Relaxed structures: Fm-3m BaSe(100) on P42/mnm MnF2(110)

2 cells of BaSe(100) on 2 of MnF2(110), with [010] along [001]; the film is strained by +3.5% and −0.4% in the plane and −0.2% along its normal. The learned potential PET-MAD placed the film on the substrate, for up to three pairs of terminations. DFT then relaxed up to 6 Å on each side of the interface, with the rest of the substrate held and the rest of the film rigid, and the same atoms of each slab alone.

The interface (12 Ba, 48 F, 24 Mn and 12 Se atoms), relaxed in r2SCAN+rVV10:
96
Lattice="6.5793 0 0 0 6.8383 0 0 0 51.2" pbc="T T F"
F 0 0 6.559
F 3.29 0 6.559
Mn 1.645 0 7.9
Mn 4.934 0 7.9
F 1.645 2.078 7.9
F 4.934 2.078 7.9
Mn 0 3.419 7.9
Mn 3.29 3.419 7.9
F 1.645 4.76 7.9
F 4.934 4.76 7.9
F 0 0 9.24
F 3.29 0 9.24
F 0 3.419 9.978
F 3.29 3.419 9.978
Mn 0 0 11.319
Mn 3.29 0 11.319
F 1.645 1.341 11.319
F 4.934 1.341 11.319
Mn 1.645 3.419 11.319
Mn 4.934 3.419 11.319
F 1.645 5.498 11.319
F 4.934 5.498 11.319
F 0 3.419 12.66
F 3.29 3.419 12.66
F 0 0 13.397
F 3.29 0 13.397
Mn 1.645 0 14.738
Mn 4.934 0 14.738
F 1.645 2.078 14.738
F 4.934 2.078 14.738
Mn 0 3.419 14.738
Mn 3.29 3.419 14.738
F 1.645 4.76 14.738
F 4.934 4.76 14.738
F 0 0 16.079
F 3.29 0 16.079
F 0 3.419 16.816
F 3.29 3.419 16.816
Mn 0 0 18.157
Mn 3.29 0 18.157
F 1.645 1.341 18.157
F 4.934 1.341 18.157
Mn 1.645 3.419 18.157
Mn 4.934 3.419 18.157
F 1.645 5.498 18.157
F 4.934 5.498 18.157
F 0 3.419 19.498
F 3.29 3.419 19.498
F 0 0 20.236
F 3.29 0 20.236
Mn 1.645 0.012 21.614
F 1.646 2.082 21.553
F 4.933 2.066 21.587
Mn -0.001 3.418 21.55
Mn 3.29 3.421 21.55
F 1.643 4.771 21.589
F 4.936 4.757 21.552
Mn 4.935 6.826 21.612
F 0 0.002 22.971
F 3.293 6.831 22.971
F 3.289 3.427 23.606
F 6.575 3.415 23.606
F 1.654 1.22 24.688
F 4.943 5.621 24.685
Mn 1.642 3.27 24.935
Mn 4.932 3.57 24.94
Mn 0.006 0.008 25.101
Mn 3.293 6.833 25.101
F 4.935 1.335 25.294
F 1.645 5.502 25.292
F 3.285 3.412 26.189
F 6.577 3.423 26.189
Se 1.624 1.285 27.967
Se 4.914 5.538 27.974
Ba 4.917 1.918 28.062
Ba 1.627 4.908 28.06
Ba 1.626 1.621 31.274
Se 4.916 1.795 31.304
Se 1.626 5.026 31.304
Ba 4.916 5.199 31.275
Se 1.627 1.701 34.585
Ba 4.917 1.701 34.585
Ba 1.627 5.12 34.585
Se 4.917 5.12 34.585
Ba 1.627 1.701 37.881
Se 4.917 1.701 37.881
Se 1.627 5.12 37.881
Ba 4.917 5.12 37.881
Se 1.629 1.7 41.181
Ba 4.919 1.705 41.187
Ba 1.629 5.124 41.187
Se 4.918 5.119 41.181
Ba 1.628 1.702 44.397
Se 4.919 1.701 44.423
Se 1.629 5.12 44.423
Ba 4.918 5.121 44.397

The strained slab of Fm-3m BaSe(100) alone (12 Ba and 12 Se atoms), relaxed in r2SCAN+rVV10:
24
Lattice="6.5793 0 0 0 6.8383 0 0 0 30.24" pbc="T T F"
Se 1.631 1.698 6.931
Se 4.921 5.117 6.931
Ba 4.92 1.697 6.956
Ba 1.631 5.116 6.956
Ba 1.629 1.698 10.165
Se 4.919 1.698 10.172
Se 1.63 5.117 10.172
Ba 4.919 5.117 10.165
Se 1.629 1.697 13.471
Ba 4.919 1.697 13.471
Ba 1.629 5.116 13.471
Se 4.919 5.116 13.471
Ba 1.629 1.697 16.768
Se 4.919 1.697 16.768
Se 1.629 5.116 16.768
Ba 4.919 5.116 16.768
Se 1.631 1.696 20.067
Ba 4.921 1.701 20.074
Ba 1.632 5.12 20.074
Se 4.921 5.115 20.067
Ba 1.631 1.698 23.284
Se 4.921 1.696 23.309
Se 1.631 5.116 23.309
Ba 4.92 5.117 23.284
